Relaxed structures from a DFT study of SiMe3(OMe) adsorbed on amorphous Si3N4 with 4.3 NH2 and 4.3 NH per nm²

They can include metastable forms and reference structures, such as a clean host or a free molecule. Learned potentials proposed many of the starting structures, and made any amorphous part.

A slab (C4H40N46OSi32), relaxed in r2SCAN+rVV10 with the first 39 atoms held:
123
Lattice="10.7284 0 0 0.5929 10.8538 0 0 0 30" pbc="T T F"
H 2.188 4.547 5
H 5.754 2.33 5.18
H 10.494 4.261 5.169
H 3.997 7.335 5.398
H 6.981 8.052 5.417
H 3.483 2.948 5.589
H 6.258 10.457 5.727
H 5.228 4.859 5.786
Si 1.007 4.577 5.898
H 1.956 8.568 6.009
H 10.335 1.802 6.179
N 3.734 6.919 6.282
Si 5.192 1.868 6.478
N 3.711 2.662 6.536
N 8.811 6.255 6.483
H 2.967 10.382 6.474
N 5.474 0.144 6.553
H 8.732 0.884 6.606
H 11.187 8.916 6.608
N 0.959 6.191 6.706
Si 7.428 7.49 6.714
N 8.138 0.096 6.828
Si 4.791 5.75 6.882
Si 2.231 7.385 6.867
N 10.335 8.554 7.019
N 1.193 3.546 7.276
Si 10.277 6.88 7.401
N 3.258 10.443 7.433
Si 10.619 2.415 7.501
N 6.178 6.616 7.522
Si 6.697 0.455 7.707
N 6.376 2.136 7.84
Si 2.889 3.427 7.774
Si 9.291 9.658 7.783
Si 8.696 4.95 7.914
N 7.897 8.588 7.904
N 9.094 3.269 7.985
N 3.942 4.813 8.137
N 2.371 7.853 8.543
Si 2.257 0.798 8.611
N 0.538 1.139 8.56
Si 3.481 9.261 8.636
Si 7.495 3.03 8.837
N 9.802 5.962 8.788
N 7.273 4.742 8.891
N 3.076 2.263 8.998
N 4.981 8.652 9.041
Si 6.644 8.912 9.04
Si 6.42 6.2 9.218
N 7.099 10.529 9.344
N 9.643 10.528 9.309
Si 3.912 5.097 9.82
N 3.407 10.564 9.808
Si 10.522 0.269 9.895
Si 1.964 7.066 10.106
N 7.024 7.591 10.101
N 5.002 6.282 10.234
N 2.287 5.342 10.268
N 7.784 2.46 10.457
Si 10.032 5.747 10.453
Si 8.424 10.336 10.504
Si 3.652 2.445 10.621
N 4.63 3.792 10.603
Si 4.718 7.936 10.642
N 0.955 9.679 10.607
N 10.523 4.111 10.822
N 11.109 7.055 10.763
N 4.739 1.258 11.225
N 3.035 7.989 11.151
Si 4.375 10.697 11.247
N 10.479 1.355 11.268
Si 9.429 2.774 11.272
N 8.941 8.856 11.349
Si 1.458 4.256 11.392
Si 10.619 8.576 11.419
Si 6.448 1.766 11.54
H 5.059 4.065 11.478
N 8.731 6.029 11.525
N 2.223 2.689 11.585
Si 7.891 7.502 11.564
N 5.269 9.268 11.65
Si 2.134 9.362 11.83
N 7.399 0.394 11.894
Si 1.266 1.391 12.223
H 8.545 5.282 12.186
N 2.946 10.82 12.318
H 5.22 9.123 12.659
H 7.845 10.653 12.697
N 6.195 2.789 12.893
N 8.988 3.219 12.896
N 0.846 8.819 12.873
N 1.588 4.961 12.958
N 7.014 7.414 13.039
H 6.824 3.538 13.132
H 1.227 5.896 13.083
H 5.268 2.891 13.275
H 8.5 2.496 13.413
H 9.826 3.447 13.421
H 6.661 8.219 13.536
H 0.942 8.153 13.626
H 1.353 4.367 13.741
H 7.387 6.748 13.701
N 0.771 1.808 13.831
H 3.445 7.222 13.755
H 10.698 1.277 14.152
H 5.831 0.308 14.347
H 4.085 0.589 14.441
H 1.51 1.688 14.514
H 4.782 6.483 14.611
O 5.297 9.478 14.686
C 3.867 7.064 14.752
C 4.918 0.019 14.866
H 2.245 9.981 14.935
H 3.163 6.441 15.31
Si 4.212 8.648 15.649
H 5.032 0.276 15.925
C 2.679 9.684 15.892
H 1.922 9.123 16.446
H 2.896 10.588 16.467
H 5.925 7.727 17.185
C 5.018 8.324 17.302
H 5.292 9.252 17.81
H 4.343 7.777 17.965

A slab (C4H40N46OSi32), relaxed in r2SCAN+rVV10 with the first 39 atoms held:
123
Lattice="10.7284 0 0 0.5929 10.8538 0 0 0 30" pbc="T T F"
H 2.188 4.547 5
H 5.754 2.33 5.18
H 10.494 4.261 5.169
H 3.997 7.335 5.398
H 6.981 8.052 5.417
H 3.483 2.948 5.589
H 6.258 10.457 5.727
H 5.228 4.859 5.786
Si 1.007 4.577 5.898
H 1.956 8.568 6.009
H 10.335 1.802 6.179
N 3.734 6.919 6.282
Si 5.192 1.868 6.478
N 3.711 2.662 6.536
N 8.811 6.255 6.483
H 2.967 10.382 6.474
N 5.474 0.144 6.553
H 8.732 0.884 6.606
H 11.187 8.916 6.608
N 0.959 6.191 6.706
Si 7.428 7.49 6.714
N 8.138 0.096 6.828
Si 4.791 5.75 6.882
Si 2.231 7.385 6.867
N 10.335 8.554 7.019
N 1.193 3.546 7.276
Si 10.277 6.88 7.401
N 3.258 10.443 7.433
Si 10.619 2.415 7.501
N 6.178 6.616 7.522
Si 6.697 0.455 7.707
N 6.376 2.136 7.84
Si 2.889 3.427 7.774
Si 9.291 9.658 7.783
Si 8.696 4.95 7.914
N 7.897 8.588 7.904
N 9.094 3.269 7.985
N 3.942 4.813 8.137
N 2.371 7.853 8.543
Si 2.258 0.795 8.614
N 0.536 1.136 8.562
Si 3.486 9.26 8.63
Si 7.497 3.03 8.836
N 9.805 5.959 8.787
N 7.271 4.739 8.885
N 3.072 2.262 8.999
N 4.979 8.628 9.009
Si 6.64 8.912 9.04
Si 6.428 6.2 9.217
N 7.096 10.53 9.34
N 9.639 10.52 9.319
Si 3.914 5.104 9.82
N 3.419 10.559 9.807
Si 10.519 0.268 9.899
Si 1.958 7.075 10.106
N 7.046 7.587 10.093
N 5.014 6.283 10.247
N 2.29 5.353 10.269
Si 10.032 5.743 10.449
N 7.79 2.463 10.458
Si 8.413 10.34 10.511
Si 3.647 2.452 10.622
N 4.628 3.796 10.596
Si 4.708 7.94 10.624
N 0.956 9.682 10.616
N 10.532 4.116 10.838
N 11.101 7.058 10.769
N 3.035 7.997 11.148
N 4.733 1.275 11.243
N 10.478 1.357 11.271
Si 9.432 2.779 11.277
Si 4.374 10.71 11.254
Si 1.469 4.269 11.401
Si 10.622 8.581 11.431
N 8.941 8.868 11.386
Si 6.445 1.782 11.536
H 5.07 4.048 11.471
N 8.697 5.999 11.488
N 2.221 2.698 11.586
Si 7.912 7.498 11.557
N 5.271 9.287 11.584
Si 2.139 9.367 11.839
N 7.369 0.395 11.897
Si 1.265 1.4 12.223
H 8.645 5.351 12.267
N 2.943 10.832 12.317
H 5.72 9.13 12.475
H 7.734 10.658 12.686
N 6.207 2.841 12.859
N 9.002 3.199 12.911
N 0.852 8.822 12.884
N 1.623 4.984 12.96
N 7.056 7.55 13.04
H 6.881 3.538 13.133
H 1.311 5.938 13.069
H 5.319 2.892 13.328
H 8.521 2.453 13.404
H 9.851 3.391 13.435
H 6.627 6.723 13.424
H 0.957 8.148 13.629
H 7.231 8.255 13.744
N 0.783 1.827 13.835
H 1.357 4.415 13.751
H 10.743 1.262 14.178
H 4.333 8.841 14.18
H 4.011 1.062 14.275
H 1.549 1.737 14.493
H 9.089 10.326 14.456
O 7.098 10.001 14.817
H 7.602 0.909 15.002
C 8.311 10.681 15.134
C 4.561 8.844 15.248
C 4.351 1.031 15.314
H 5.054 1.851 15.478
H 4.978 7.869 15.51
Si 5.706 10.231 15.711
H 3.613 8.956 15.78
H 3.485 1.204 15.961
H 8.618 10.475 16.164
C 6.136 10.16 17.528
H 6.158 0.153 17.841
H 6.673 9.242 17.776
H 5.224 10.182 18.13

A slab (C4H40N46OSi32), relaxed in r2SCAN+rVV10 with the first 39 atoms held:
123
Lattice="10.7284 0 0 0.5929 10.8538 0 0 0 30" pbc="T T F"
H 2.188 4.547 5
H 5.754 2.33 5.18
H 10.494 4.261 5.169
H 3.997 7.335 5.398
H 6.981 8.052 5.417
H 3.483 2.948 5.589
H 6.258 10.457 5.727
H 5.228 4.859 5.786
Si 1.007 4.577 5.898
H 1.956 8.568 6.009
H 10.335 1.802 6.179
N 3.734 6.919 6.282
Si 5.192 1.868 6.478
N 3.711 2.662 6.536
N 8.811 6.255 6.483
H 2.967 10.382 6.474
N 5.474 0.144 6.553
H 8.732 0.884 6.606
H 11.187 8.916 6.608
N 0.959 6.191 6.706
Si 7.428 7.49 6.714
N 8.138 0.096 6.828
Si 4.791 5.75 6.882
Si 2.231 7.385 6.867
N 10.335 8.554 7.019
N 1.193 3.546 7.276
Si 10.277 6.88 7.401
N 3.258 10.443 7.433
Si 10.619 2.415 7.501
N 6.178 6.616 7.522
Si 6.697 0.455 7.707
N 6.376 2.136 7.84
Si 2.889 3.427 7.774
Si 9.291 9.658 7.783
Si 8.696 4.95 7.914
N 7.897 8.588 7.904
N 9.094 3.269 7.985
N 3.942 4.813 8.137
N 2.371 7.853 8.543
Si 2.256 0.796 8.612
N 0.534 1.133 8.561
Si 3.485 9.261 8.629
Si 7.496 3.029 8.836
N 9.805 5.959 8.785
N 7.273 4.739 8.889
N 3.072 2.261 8.996
N 4.982 8.636 9.012
Si 6.644 8.913 9.044
Si 6.427 6.2 9.216
N 7.103 10.529 9.346
N 9.646 10.507 9.323
Si 3.918 5.103 9.823
N 3.415 10.561 9.803
Si 10.526 0.258 9.902
Si 1.959 7.072 10.106
N 7.055 7.581 10.089
N 5.013 6.29 10.248
N 2.292 5.349 10.272
Si 10.035 5.741 10.446
N 7.788 2.458 10.456
Si 8.421 10.334 10.518
Si 3.653 2.451 10.618
N 4.63 3.796 10.595
Si 4.697 7.95 10.621
N 0.962 9.679 10.634
N 10.527 4.109 10.821
N 11.104 7.054 10.767
N 3.031 7.99 11.149
N 4.738 1.269 11.232
Si 4.376 10.704 11.247
N 10.481 1.355 11.267
Si 9.434 2.772 11.269
Si 1.462 4.26 11.39
Si 10.63 8.574 11.439
N 8.948 8.862 11.399
Si 6.447 1.776 11.535
H 5.082 4.017 11.477
N 8.718 6.009 11.501
N 2.225 2.698 11.582
Si 7.912 7.498 11.551
N 5.281 9.284 11.585
N 7.387 0.398 11.905
Si 2.148 9.358 11.861
Si 1.27 1.399 12.218
H 8.597 5.324 12.238
N 2.943 10.835 12.311
H 5.479 9.079 12.56
H 7.789 10.653 12.696
N 6.185 2.881 12.819
N 9.009 3.188 12.908
N 0.859 8.803 12.895
N 1.569 4.962 12.963
N 7.027 7.57 13.035
H 1.153 5.875 13.085
H 6.935 3.441 13.192
H 6.491 6.756 13.306
H 8.59 2.412 13.41
H 5.412 2.733 13.449
H 9.855 3.432 13.414
H 3.695 6.662 13.435
H 0.974 8.127 13.637
H 1.328 4.347 13.73
N 0.789 1.828 13.83
H 7.53 7.922 13.836
H 3.891 0.617 14.242
H 10.726 1.296 14.17
O 4.076 8.465 14.328
C 3.802 7.078 14.437
H 1.542 1.715 14.5
H 6.002 10.782 14.833
H 4.608 6.556 14.968
H 2.864 6.888 14.974
C 4.378 0.165 15.109
H 1.73 10.18 15.193
Si 4.051 9.486 15.631
H 4.412 0.899 15.919
C 2.28 9.864 16.082
H 1.776 8.982 16.488
H 5.944 8.398 16.82
H 2.211 10.652 16.837
C 4.916 8.671 17.075
H 4.401 7.764 17.401
H 4.958 9.348 17.932

A slab (C4H40N46OSi32), relaxed in r2SCAN+rVV10 with the first 39 atoms held:
123
Lattice="10.7284 0 0 0.5929 10.8538 0 0 0 30" pbc="T T F"
H 2.188 4.547 5
H 5.754 2.33 5.18
H 10.494 4.261 5.169
H 3.997 7.335 5.398
H 6.981 8.052 5.417
H 3.483 2.948 5.589
H 6.258 10.457 5.727
H 5.228 4.859 5.786
Si 1.007 4.577 5.898
H 1.956 8.568 6.009
H 10.335 1.802 6.179
N 3.734 6.919 6.282
Si 5.192 1.868 6.478
N 3.711 2.662 6.536
N 8.811 6.255 6.483
H 2.967 10.382 6.474
N 5.474 0.144 6.553
H 8.732 0.884 6.606
H 11.187 8.916 6.608
N 0.959 6.191 6.706
Si 7.428 7.49 6.714
N 8.138 0.096 6.828
Si 4.791 5.75 6.882
Si 2.231 7.385 6.867
N 10.335 8.554 7.019
N 1.193 3.546 7.276
Si 10.277 6.88 7.401
N 3.258 10.443 7.433
Si 10.619 2.415 7.501
N 6.178 6.616 7.522
Si 6.697 0.455 7.707
N 6.376 2.136 7.84
Si 2.889 3.427 7.774
Si 9.291 9.658 7.783
Si 8.696 4.95 7.914
N 7.897 8.588 7.904
N 9.094 3.269 7.985
N 3.942 4.813 8.137
N 2.371 7.853 8.543
Si 2.257 0.795 8.614
N 0.535 1.136 8.562
Si 3.486 9.26 8.63
Si 7.497 3.03 8.836
N 9.805 5.959 8.786
N 7.271 4.739 8.885
N 3.072 2.262 8.999
N 4.979 8.629 9.011
Si 6.641 8.912 9.04
Si 6.428 6.2 9.217
N 7.096 10.53 9.34
N 9.638 10.52 9.319
Si 3.914 5.104 9.82
N 3.418 10.56 9.807
Si 10.518 0.268 9.899
Si 1.958 7.075 10.106
N 7.046 7.586 10.092
N 5.014 6.283 10.247
N 2.289 5.353 10.269
Si 10.031 5.743 10.449
N 7.79 2.463 10.458
Si 8.413 10.34 10.511
Si 3.646 2.453 10.622
N 4.627 3.797 10.597
Si 4.708 7.94 10.626
N 0.955 9.682 10.616
N 10.532 4.116 10.838
N 11.101 7.059 10.769
N 3.035 7.997 11.149
N 4.733 1.275 11.242
N 10.477 1.357 11.271
Si 9.432 2.779 11.277
Si 4.374 10.71 11.254
Si 1.468 4.269 11.401
Si 10.62 8.581 11.431
N 8.94 8.868 11.387
Si 6.445 1.782 11.536
H 5.07 4.048 11.471
N 8.697 5.998 11.488
N 2.221 2.698 11.587
Si 7.91 7.497 11.557
N 5.273 9.288 11.585
Si 2.138 9.367 11.839
N 7.369 0.395 11.897
Si 1.265 1.4 12.223
H 8.646 5.35 12.267
N 2.943 10.831 12.316
H 5.698 9.128 12.487
H 7.728 10.656 12.683
N 6.207 2.841 12.86
N 9.002 3.198 12.912
N 0.851 8.822 12.884
N 1.623 4.984 12.96
N 7.052 7.541 13.039
H 6.883 3.536 13.134
H 1.312 5.939 13.069
H 5.318 2.893 13.328
H 8.523 2.451 13.404
H 9.851 3.391 13.435
H 6.639 6.707 13.425
H 0.956 8.149 13.629
H 7.211 8.252 13.741
N 0.782 1.826 13.835
H 1.358 4.415 13.752
H 10.742 1.26 14.177
H 4.275 8.873 14.159
H 3.988 1.079 14.285
H 1.547 1.736 14.494
H 9.05 10.309 14.463
O 7.055 9.997 14.814
H 7.57 0.896 15.01
C 8.27 10.667 15.139
C 4.507 8.855 15.226
C 4.324 1.038 15.325
H 5.036 1.849 15.496
H 4.917 7.872 15.469
Si 5.662 10.227 15.707
H 3.561 8.966 15.762
H 3.459 1.215 15.97
H 8.572 10.456 16.169
C 6.088 10.131 17.523
H 6.121 0.112 17.846
H 6.614 9.203 17.762
H 5.177 10.158 18.126
